Relaxed structures: I4/mmm ZrAl3(001) on P213 RuSi(110)

6 cells of ZrAl3(001) on 3 of RuSi(110), with [010] along [1-11]; the film is strained by +1.9% and −3.9% in the plane and +0.8% along its normal. The learned potential PET-MAD placed the film on the substrate, for up to three pairs of terminations. DFT then relaxed up to 6 Å on each side of the interface, with the rest of the substrate held and the rest of the film rigid, and the same atoms of each slab alone.

The interface (72 Al, 84 Ru, 84 Si and 24 Zr atoms), relaxed in r2SCAN+rVV10:
264
Lattice="4.7012 6.6485 0 -9.4023 6.6485 0 0 0 53.76" pbc="T T F"
Si -1.858 3.233 7.4
Si -6.56 9.882 7.4
Si -1.858 9.882 7.4
Ru 0.525 2.634 7.923
Ru -4.176 9.282 7.923
Ru 0.525 9.282 7.923
Si -7.508 7.293 8.072
Si -2.806 7.293 8.072
Si 1.895 7.293 8.072
Ru -5.184 6.753 8.669
Ru -0.482 6.753 8.669
Ru 4.219 6.753 8.669
Ru -2.796 4.997 8.794
Ru 1.905 4.997 8.794
Ru -2.796 11.646 8.794
Si -5.087 4.452 9.336
Si -0.386 4.452 9.336
Si -5.087 11.101 9.336
Ru -1.781 2.418 9.61
Ru -6.482 9.067 9.61
Ru -1.781 9.067 9.61
Si 0.439 1.733 10.137
Si -4.262 8.382 10.137
Si 0.439 8.382 10.137
Si -6.613 6.608 10.586
Si -1.912 6.608 10.586
Si 2.789 6.608 10.586
Si -2.746 3.952 11.178
Si 1.956 3.952 11.178
Ru -4.156 5.855 11.181
Ru 0.545 5.855 11.181
Si -2.746 10.601 11.178
Ru -4.156 12.504 11.181
Ru -0.555 3.335 11.993
Ru -5.256 9.983 11.993
Ru -0.555 9.983 11.993
Ru -7.604 8.311 12.069
Ru -2.903 8.311 12.069
Ru 1.798 8.311 12.069
Si -0.413 1.078 12.841
Ru -6.487 5.785 12.841
Ru -1.786 5.785 12.841
Ru 2.915 5.785 12.841
Si -5.114 7.727 12.841
Si -0.413 7.727 12.841
Si -4.288 4.986 13.424
Si 0.413 4.986 13.424
Si -4.288 11.635 13.424
Si -1.938 3.324 13.919
Si -6.639 9.973 13.919
Si -1.938 9.973 13.919
Ru 0.565 2.526 14.503
Si -7.465 7.232 14.503
Si -2.763 7.232 14.503
Si 1.938 7.232 14.503
Ru -4.136 9.174 14.503
Ru 0.565 9.174 14.503
Ru -5.266 6.649 15.301
Ru -0.565 6.649 15.301
Ru 4.136 6.649 15.301
Ru -2.915 4.986 15.366
Ru 1.786 4.986 15.366
Ru -2.915 11.635 15.366
Ru -1.786 2.461 16.165
Si -5.114 4.403 16.165
Si -0.413 4.403 16.165
Ru -6.487 9.109 16.165
Ru -1.786 9.109 16.165
Si -5.114 11.051 16.165
Si 0.413 1.662 16.748
Si -4.288 8.311 16.748
Si 0.413 8.311 16.748
Si -6.639 6.649 17.243
Si -1.938 6.649 17.243
Si 2.763 6.649 17.243
Si -2.763 3.908 17.827
Si 1.938 3.908 17.827
Ru -4.136 5.85 17.827
Ru 0.565 5.85 17.827
Si -2.763 10.556 17.827
Ru -4.136 12.498 17.827
Ru -0.565 3.324 18.626
Ru -5.266 9.973 18.626
Ru -0.565 9.973 18.626
Ru -7.616 8.311 18.69
Ru -2.915 8.311 18.69
Ru 1.786 8.311 18.69
Si -0.413 1.078 19.489
Ru -6.487 5.785 19.489
Ru -1.786 5.785 19.489
Ru 2.915 5.785 19.489
Si -5.114 7.727 19.489
Si -0.413 7.727 19.489
Si -4.288 4.986 20.073
Si 0.413 4.986 20.073
Si -4.288 11.635 20.073
Si -1.938 3.324 20.567
Si -6.639 9.973 20.567
Si -1.938 9.973 20.567
Ru 0.565 2.526 21.151
Si -7.465 7.232 21.151
Si -2.763 7.232 21.151
Si 1.938 7.232 21.151
Ru -4.136 9.174 21.151
Ru 0.565 9.174 21.151
Ru -5.266 6.649 21.95
Ru -0.565 6.649 21.95
Ru 4.136 6.649 21.95
Ru -2.915 4.986 22.015
Ru 1.786 4.986 22.015
Ru -2.915 11.635 22.015
Ru -1.786 2.461 22.813
Si -5.114 4.403 22.813
Si -0.413 4.403 22.813
Ru -6.487 9.109 22.813
Ru -1.786 9.109 22.813
Si -5.114 11.051 22.813
Si 0.413 1.662 23.397
Si -4.288 8.311 23.397
Si 0.413 8.311 23.397
Si -6.639 6.649 23.892
Si -1.938 6.649 23.892
Si 2.763 6.649 23.892
Si -2.763 3.908 24.475
Si 1.938 3.908 24.475
Ru -4.136 5.85 24.475
Ru 0.565 5.85 24.475
Si -2.763 10.556 24.475
Ru -4.136 12.498 24.475
Ru -5.264 9.978 25.242
Ru -0.569 3.325 25.271
Ru -7.613 8.305 25.334
Ru -2.907 8.304 25.337
Ru 1.785 8.306 25.328
Ru -0.561 9.983 25.265
Si -0.422 1.06 26.112
Ru -6.495 5.776 26.136
Ru -1.807 5.775 26.125
Ru 2.897 5.773 26.099
Si -5.114 7.716 26.116
Si -0.417 7.727 26.151
Si -4.27 5.006 26.743
Si 0.4 5.027 26.719
Si -4.278 11.662 26.73
Si -1.924 3.356 27.229
Si -6.633 9.95 27.178
Si -1.956 10.006 27.168
Ru 0.56 2.546 27.747
Ru -4.177 9.225 27.73
Si -7.466 7.202 27.832
Si -2.781 7.193 27.824
Si 1.886 7.21 27.775
Ru 0.597 9.21 27.771
Ru 1.787 4.944 28.644
Ru 4.094 6.634 28.561
Ru -5.251 6.702 28.634
Ru -0.551 6.705 28.58
Ru -2.95 4.948 28.725
Ru -2.903 11.609 28.759
Si -5.21 11.02 29.201
Ru -1.798 9.048 29.35
Si -5.18 4.401 29.384
Si -0.444 4.494 29.357
Ru -6.521 9.101 29.547
Ru -1.855 2.456 29.582
Si 0.465 1.59 29.84
Si -4.064 8.329 29.921
Si 0.41 8.357 30.039
Al 2.315 6.692 30.451
Al -6.669 6.524 30.694
Al -1.584 6.869 30.99
Al 1.574 4.401 31.25
Al -4.189 6.179 31.207
Al -2.506 10.354 31.246
Al -4.48 12.422 31.247
Al -3.563 3.625 31.392
Al -1.082 4.164 31.664
Al -5.15 9.624 31.691
Al -0.909 1.614 31.846
Al -7.606 8.559 31.843
Al -5.549 4.772 33.333
Al -3.179 8.132 33.436
Zr -0.439 8.671 33.397
Al -0.016 5.922 33.469
Zr 2.731 6.349 33.513
Zr -2.76 5.364 33.57
Zr -5.885 7.501 33.676
Zr -3.622 10.873 33.706
Al -2.424 2.554 33.774
Zr 0.359 3.133 33.833
Al -8.647 6.974 33.756
Al -6.349 10.262 33.891
Al -1.595 7.014 35.644
Al -4.028 3.668 35.67
Al -7.054 5.831 35.718
Al -4.317 6.432 35.706
Al 1.118 7.554 35.658
Al -1.991 9.716 35.666
Al -0.865 1.42 35.765
Al -1.263 4.232 35.751
Al 1.491 4.824 35.763
Al -7.477 8.617 35.788
Al -4.697 9.162 35.757
Al -5.157 11.979 35.753
Zr 0.343 3.1 37.784
Zr -2.791 5.316 37.784
Zr 2.694 6.425 37.784
Zr -5.925 7.533 37.784
Zr -0.441 8.641 37.784
Zr -3.575 10.857 37.784
Al -2.4 2.547 37.883
Al -5.534 4.763 37.883
Al -0.05 5.871 37.883
Al -8.668 6.979 37.883
Al -3.184 8.087 37.883
Al -6.318 10.304 37.883
Al -0.83 1.44 40.039
Al -3.964 3.656 40.039
Al 1.521 4.764 40.039
Al -7.098 5.872 40.039
Al -1.614 6.98 40.039
Al -4.748 9.196 40.039
Al -1.224 4.208 40.059
Al -4.358 6.424 40.059
Al 1.127 7.532 40.059
Al -7.492 8.64 40.059
Al -2.008 9.748 40.059
Al -5.142 11.965 40.059
Al 0.342 3.099 42.168
Al -2.792 5.316 42.168
Al 2.693 6.424 42.168
Al -5.926 7.532 42.168
Al -0.442 8.64 42.168
Al -3.576 10.856 42.168
Zr -2.4 2.544 42.317
Zr -5.534 4.76 42.317
Zr -0.049 5.868 42.317
Zr -8.668 6.976 42.317
Zr -3.183 8.085 42.317
Zr -6.317 10.301 42.317
Al -0.834 1.441 44.342
Al -3.968 3.657 44.342
Al 1.517 4.765 44.342
Al -7.102 5.873 44.342
Al -1.617 6.981 44.342
Al -4.751 9.197 44.342
Al -1.226 4.209 44.352
Al -4.36 6.425 44.352
Al 1.125 7.533 44.352
Al -7.494 8.642 44.352
Al -2.01 9.75 44.352
Al -5.144 11.966 44.352
Zr -2.406 2.544 46.317
Zr -5.54 4.76 46.317
Zr -0.055 5.868 46.317
Zr -8.674 6.976 46.317
Zr -3.189 8.084 46.317
Zr -6.323 10.3 46.317
Al 0.336 3.1 46.475
Al -2.798 5.316 46.475
Al 2.686 6.424 46.475
Al -5.933 7.532 46.475
Al -0.448 8.64 46.475
Al -3.582 10.856 46.475

The strained slab of I4/mmm ZrAl3(001) alone (72 Al and 24 Zr atoms), relaxed in r2SCAN+rVV10:
96
Lattice="4.7012 6.6485 0 -9.4023 6.6485 0 0 0 28.8" pbc="T T F"
Al -0.885 1.454 6.953
Al -4.019 3.67 6.953
Al -1.277 4.224 6.953
Al 1.465 4.778 6.953
Al -7.153 5.886 6.953
Al -4.411 6.44 6.953
Al -1.669 6.994 6.953
Al 1.074 7.548 6.952
Al -7.545 8.656 6.952
Al -4.803 9.21 6.953
Al -2.06 9.765 6.953
Al -5.195 11.981 6.953
Al -2.452 2.562 9.077
Zr 0.29 3.116 9.073
Al -5.586 4.778 9.077
Zr -2.844 5.332 9.073
Al -0.102 5.886 9.077
Zr 2.641 6.44 9.073
Al -8.72 6.994 9.077
Zr -5.978 7.548 9.073
Al -3.236 8.102 9.077
Zr -0.493 8.656 9.073
Al -6.37 10.318 9.077
Zr -3.627 10.872 9.073
Al -0.885 1.454 11.177
Al -4.019 3.67 11.177
Al -1.277 4.224 11.164
Al 1.466 4.778 11.177
Al -7.153 5.886 11.177
Al -4.411 6.44 11.164
Al -1.669 6.994 11.177
Al 1.074 7.548 11.164
Al -7.545 8.656 11.164
Al -4.803 9.21 11.177
Al -2.06 9.764 11.164
Al -5.195 11.98 11.164
Zr 0.291 3.116 13.216
Zr -2.844 5.332 13.216
Zr 2.641 6.44 13.216
Zr -5.978 7.548 13.216
Zr -0.493 8.656 13.216
Zr -3.627 10.872 13.216
Al -2.453 2.562 13.314
Al -5.587 4.778 13.314
Al -0.102 5.886 13.314
Al -8.721 6.995 13.314
Al -3.236 8.103 13.314
Al -6.37 10.319 13.314
Al -0.883 1.455 15.47
Al -4.017 3.671 15.47
Al -1.277 4.223 15.491
Al 1.468 4.779 15.47
Al -7.151 5.887 15.47
Al -4.411 6.439 15.491
Al -1.666 6.995 15.47
Al 1.074 7.548 15.491
Al -7.545 8.656 15.491
Al -4.8 9.211 15.47
Al -2.06 9.764 15.491
Al -5.194 11.98 15.491
Al 0.289 3.115 17.599
Al -2.845 5.331 17.599
Al 2.64 6.439 17.599
Al -5.979 7.547 17.599
Al -0.494 8.655 17.599
Al -3.628 10.871 17.599
Zr -2.452 2.559 17.748
Zr -5.586 4.776 17.748
Zr -0.102 5.883 17.748
Zr -8.72 6.992 17.748
Zr -3.236 8.1 17.748
Zr -6.37 10.316 17.748
Al -0.886 1.456 19.773
Al -4.02 3.672 19.773
Al -1.279 4.224 19.783
Al 1.464 4.78 19.773
Al -7.154 5.888 19.773
Al -4.413 6.441 19.783
Al -1.67 6.996 19.773
Al 1.072 7.549 19.783
Al -7.547 8.657 19.783
Al -4.804 9.212 19.773
Al -2.062 9.765 19.783
Al -5.196 11.981 19.783
Zr -2.458 2.559 21.748
Zr -5.592 4.775 21.748
Zr -0.108 5.883 21.748
Zr -8.726 6.991 21.748
Zr -3.242 8.099 21.748
Zr -6.376 10.315 21.748
Al 0.283 3.115 21.907
Al -2.851 5.331 21.907
Al 2.634 6.439 21.907
Al -5.985 7.547 21.907
Al -0.5 8.655 21.907
Al -3.635 10.872 21.907

The interface (72 Al, 84 Ru, 84 Si and 24 Zr atoms), relaxed in r2SCAN+rVV10:
264
Lattice="4.7012 6.6485 0 -9.4023 6.6485 0 0 0 53.76" pbc="T T F"
Si -1.858 3.233 7.269
Si -6.56 9.882 7.269
Si -1.858 9.882 7.269
Ru 0.525 2.634 7.792
Ru -4.176 9.282 7.792
Ru 0.525 9.282 7.792
Si -7.508 7.293 7.941
Si -2.806 7.293 7.941
Si 1.895 7.293 7.941
Ru -5.184 6.753 8.539
Ru -0.482 6.753 8.539
Ru 4.219 6.753 8.539
Ru -2.796 4.997 8.664
Ru 1.905 4.997 8.664
Ru -2.796 11.646 8.664
Si -5.087 4.452 9.206
Si -0.386 4.452 9.206
Si -5.087 11.101 9.206
Ru -1.781 2.418 9.479
Ru -6.482 9.067 9.479
Ru -1.781 9.067 9.479
Si 0.439 1.733 10.007
Si -4.262 8.382 10.007
Si 0.439 8.382 10.007
Si -6.613 6.608 10.456
Si -1.912 6.608 10.456
Si 2.789 6.608 10.456
Si -2.746 3.952 11.048
Si 1.956 3.952 11.048
Si -2.746 10.601 11.048
Ru -4.156 5.855 11.051
Ru 0.545 5.855 11.051
Ru -4.156 12.504 11.051
Ru -0.555 3.335 11.863
Ru -7.604 8.311 11.938
Ru -2.903 8.311 11.938
Ru 1.798 8.311 11.938
Ru -5.256 9.983 11.863
Ru -0.555 9.983 11.863
Si -0.413 1.078 12.71
Ru -6.487 5.785 12.71
Ru -1.786 5.785 12.71
Ru 2.915 5.785 12.71
Si -5.114 7.727 12.71
Si -0.413 7.727 12.71
Si -4.288 4.986 13.294
Si 0.413 4.986 13.294
Si -4.288 11.635 13.294
Si -1.938 3.324 13.789
Si -6.639 9.973 13.789
Si -1.938 9.973 13.789
Ru 0.565 2.526 14.372
Si -7.465 7.232 14.372
Si -2.763 7.232 14.372
Si 1.938 7.232 14.372
Ru -4.136 9.174 14.372
Ru 0.565 9.174 14.372
Ru -2.915 4.986 15.236
Ru 1.786 4.986 15.236
Ru -5.266 6.649 15.171
Ru -0.565 6.649 15.171
Ru 4.136 6.649 15.171
Ru -2.915 11.635 15.236
Ru -1.786 2.461 16.034
Si -5.114 4.403 16.034
Si -0.413 4.403 16.034
Ru -6.487 9.109 16.034
Ru -1.786 9.109 16.034
Si -5.114 11.051 16.034
Si 0.413 1.662 16.618
Si -4.288 8.311 16.618
Si 0.413 8.311 16.618
Si -6.639 6.649 17.113
Si -1.938 6.649 17.113
Si 2.763 6.649 17.113
Si -2.763 3.908 17.697
Si 1.938 3.908 17.697
Ru -4.136 5.85 17.697
Ru 0.565 5.85 17.697
Si -2.763 10.556 17.697
Ru -4.136 12.498 17.697
Ru -0.565 3.324 18.495
Ru -5.266 9.973 18.495
Ru -0.565 9.973 18.495
Ru -7.616 8.311 18.56
Ru -2.915 8.311 18.56
Ru 1.786 8.311 18.56
Si -0.413 1.078 19.359
Ru -6.487 5.785 19.359
Ru -1.786 5.785 19.359
Ru 2.915 5.785 19.359
Si -5.114 7.727 19.359
Si -0.413 7.727 19.359
Si -4.288 4.986 19.942
Si 0.413 4.986 19.942
Si -4.288 11.635 19.942
Si -1.938 3.324 20.437
Si -6.639 9.973 20.437
Si -1.938 9.973 20.437
Ru 0.565 2.526 21.021
Si -7.465 7.232 21.021
Si -2.763 7.232 21.021
Si 1.938 7.232 21.021
Ru -4.136 9.174 21.021
Ru 0.565 9.174 21.021
Ru -5.266 6.649 21.819
Ru -0.565 6.649 21.819
Ru 4.136 6.649 21.819
Ru -2.915 4.986 21.884
Ru 1.786 4.986 21.884
Ru -2.915 11.635 21.884
Ru -1.786 2.461 22.683
Si -5.114 4.403 22.683
Si -0.413 4.403 22.683
Ru -6.487 9.109 22.683
Ru -1.786 9.109 22.683
Si -5.114 11.051 22.683
Si 0.413 1.662 23.267
Si -4.288 8.311 23.267
Si 0.413 8.311 23.267
Si -6.639 6.649 23.761
Si -1.938 6.649 23.761
Si 2.763 6.649 23.761
Si -2.763 3.908 24.345
Si 1.938 3.908 24.345
Ru -4.136 5.85 24.345
Ru 0.565 5.85 24.345
Si -2.763 10.556 24.345
Ru -4.136 12.498 24.345
Ru -0.564 3.331 25.127
Ru -5.252 9.964 25.121
Ru -0.561 9.978 25.126
Ru -7.612 8.304 25.193
Ru -2.9 8.307 25.191
Ru 1.793 8.29 25.186
Si -0.437 1.038 25.956
Ru 2.848 5.717 25.974
Ru -6.491 5.77 25.977
Ru -1.78 5.791 26.029
Si -5.08 7.704 25.998
Si -0.422 7.716 25.987
Si -4.276 5.031 26.602
Si 0.42 5.003 26.632
Si -4.267 11.652 26.609
Si -1.91 3.282 27.054
Si -6.656 9.976 27.051
Si -1.88 10.031 27.116
Ru 0.548 2.502 27.605
Si -7.414 7.198 27.646
Ru -4.087 9.248 27.586
Ru 0.595 9.184 27.574
Si 1.846 7.125 27.742
Si -2.751 7.19 27.804
Ru 4.076 6.55 28.308
Ru -5.182 6.714 28.397
Ru -2.904 4.869 28.539
Ru -0.567 6.66 28.603
Ru -2.886 11.635 28.604
Ru 1.754 4.876 28.653
Si -0.555 4.335 29.174
Ru -1.704 2.295 29.34
Ru -6.566 8.982 29.281
Si -5.153 11.027 29.254
Si -5.158 4.558 29.395
Ru -1.771 9.145 29.379
Si 0.632 1.185 29.654
Si -4.196 8.441 29.717
Si 0.69 8.416 29.695
Al 0.336 5.729 31.009
Zr 3.092 6.323 31.024
Zr -2.528 5.028 31.261
Zr -5.769 7.047 31.354
Zr 0.507 2.923 31.492
Al -6.12 10.017 31.535
Zr -3.32 10.576 31.468
Al -2.329 2.279 31.733
Al -3.03 7.76 31.75
Al -5.309 4.324 31.867
Al -8.443 6.704 31.887
Zr -0.408 8.217 31.886
Al -0.682 1.153 33.648
Al -1.109 3.892 33.611
Al 1.712 4.49 33.552
Al -4.197 6.075 33.627
Al 1.385 7.185 33.626
Al -7.295 8.345 33.617
Al -4.634 8.895 33.609
Al -5 11.682 33.567
Al -3.775 3.318 33.741
Al -6.91 5.539 33.702
Al -1.465 6.56 33.71
Al -1.926 9.431 33.755
Zr 0.513 2.802 35.692
Zr -2.623 4.992 35.731
Zr 2.849 6.082 35.707
Zr -5.774 7.222 35.725
Zr -0.281 8.293 35.705
Zr -3.443 10.551 35.723
Al -2.224 2.215 35.822
Al -8.513 6.678 35.804
Al -6.169 9.979 35.821
Al -5.384 4.433 35.861
Al 0.116 5.541 35.886
Al -3.033 7.764 35.85
Al -0.674 1.118 37.964
Al -3.808 3.334 37.964
Al -1.068 3.886 37.984
Al 1.677 4.442 37.964
Al -6.942 5.55 37.964
Al -4.202 6.103 37.984
Al -1.457 6.658 37.964
Al 1.283 7.21 37.984
Al -7.336 8.319 37.984
Al -4.591 8.874 37.964
Al -1.851 9.427 37.984
Al -4.985 11.643 37.984
Al 0.497 2.778 40.142
Al -2.637 4.995 40.142
Al 2.847 6.103 40.142
Al -5.771 7.211 40.142
Al -0.287 8.319 40.142
Al -3.421 10.535 40.142
Zr -2.245 2.223 40.239
Zr -5.379 4.44 40.239
Zr 0.106 5.548 40.239
Zr -8.513 6.656 40.239
Zr -3.028 7.764 40.239
Zr -6.163 9.98 40.239
Al -0.681 1.117 42.281
Al -3.815 3.333 42.281
Al -1.073 3.887 42.277
Al 1.67 4.441 42.281
Al -6.949 5.549 42.281
Al -4.207 6.103 42.277
Al -1.464 6.657 42.281
Al 1.278 7.211 42.277
Al -7.341 8.319 42.277
Al -4.598 8.873 42.281
Al -1.856 9.427 42.277
Al -4.99 11.643 42.277
Zr -2.249 2.223 44.332
Zr -5.383 4.439 44.332
Zr 0.102 5.548 44.332
Zr -8.517 6.656 44.332
Zr -3.033 7.764 44.332
Zr -6.167 9.98 44.332
Al 0.493 2.778 44.416
Al -2.642 4.995 44.416
Al 2.843 6.103 44.416
Al -5.776 7.211 44.416
Al -0.291 8.319 44.416
Al -3.425 10.535 44.416
Al -1.071 3.886 46.545
Al -4.205 6.102 46.545
Al 1.279 7.21 46.545
Al -7.34 8.318 46.545
Al -1.855 9.427 46.545
Al -4.989 11.643 46.545
Al -0.681 1.12 46.561
Al -3.815 3.336 46.561
Al 1.669 4.444 46.561
Al -6.949 5.552 46.561
Al -1.465 6.66 46.561
Al -4.599 8.877 46.561

The strained slab of I4/mmm ZrAl3(001) alone (72 Al and 24 Zr atoms), relaxed in r2SCAN+rVV10:
96
Lattice="4.7012 6.6485 0 -9.4023 6.6485 0 0 0 28.8" pbc="T T F"
Al -2.266 2.16 6.804
Al -5.401 4.376 6.804
Al 0.084 5.484 6.804
Al -8.535 6.592 6.804
Al -3.05 7.7 6.804
Al -6.184 9.916 6.804
Zr 0.476 2.714 7.016
Zr -2.658 4.93 7.016
Zr 2.827 6.038 7.016
Zr -5.792 7.146 7.016
Zr -0.307 8.254 7.016
Zr -3.442 10.471 7.016
Al -0.699 1.052 8.985
Al -3.833 3.268 8.985
Al -1.091 3.822 8.998
Al 1.651 4.376 8.985
Al -6.967 5.484 8.985
Al -4.225 6.038 8.998
Al -1.483 6.592 8.985
Al 1.26 7.146 8.998
Al -7.359 8.254 8.998
Al -4.617 8.808 8.985
Al -1.874 9.362 8.998
Al -5.009 11.579 8.998
Zr 0.476 2.714 11.045
Zr -2.658 4.93 11.045
Zr 2.827 6.038 11.045
Zr -5.792 7.146 11.045
Zr -0.307 8.254 11.045
Zr -3.441 10.471 11.045
Al -2.266 2.16 11.177
Al -5.4 4.376 11.177
Al 0.085 5.484 11.177
Al -8.534 6.592 11.177
Al -3.05 7.7 11.177
Al -6.184 9.917 11.177
Al -0.697 1.053 13.309
Al -3.831 3.27 13.309
Al -1.091 3.822 13.33
Al 1.654 4.378 13.309
Al -6.965 5.486 13.309
Al -4.225 6.038 13.33
Al -1.481 6.594 13.309
Al 1.26 7.146 13.33
Al -7.359 8.254 13.33
Al -4.615 8.81 13.309
Al -1.874 9.362 13.33
Al -5.008 11.578 13.33
Al 0.474 2.714 15.488
Al -2.661 4.93 15.488
Al 2.824 6.038 15.488
Al -5.795 7.146 15.488
Al -0.31 8.254 15.488
Al -3.444 10.47 15.488
Zr -2.268 2.159 15.584
Zr -5.402 4.375 15.584
Zr 0.083 5.483 15.584
Zr -8.536 6.591 15.584
Zr -3.052 7.699 15.584
Zr -6.186 9.915 15.584
Al -0.704 1.052 17.627
Al -3.838 3.268 17.627
Al -1.096 3.822 17.623
Al 1.647 4.376 17.627
Al -6.972 5.484 17.627
Al -4.23 6.038 17.623
Al -1.487 6.592 17.627
Al 1.255 7.146 17.623
Al -7.364 8.254 17.623
Al -4.621 8.809 17.627
Al -1.88 9.363 17.623
Al -5.014 11.579 17.623
Zr -2.272 2.159 19.678
Zr -5.406 4.375 19.678
Zr 0.079 5.483 19.678
Zr -8.54 6.591 19.678
Zr -3.056 7.699 19.678
Zr -6.19 9.915 19.678
Al 0.469 2.714 19.762
Al -2.665 4.93 19.762
Al 2.82 6.038 19.762
Al -5.799 7.146 19.762
Al -0.314 8.254 19.762
Al -3.448 10.47 19.762
Al -0.704 1.056 21.907
Al -3.838 3.272 21.907
Al -1.095 3.822 21.891
Al 1.646 4.38 21.907
Al -6.973 5.488 21.907
Al -4.229 6.038 21.891
Al -1.488 6.596 21.907
Al 1.256 7.146 21.891
Al -7.363 8.254 21.891
Al -4.622 8.812 21.907
Al -1.878 9.362 21.891
Al -5.012 11.578 21.891
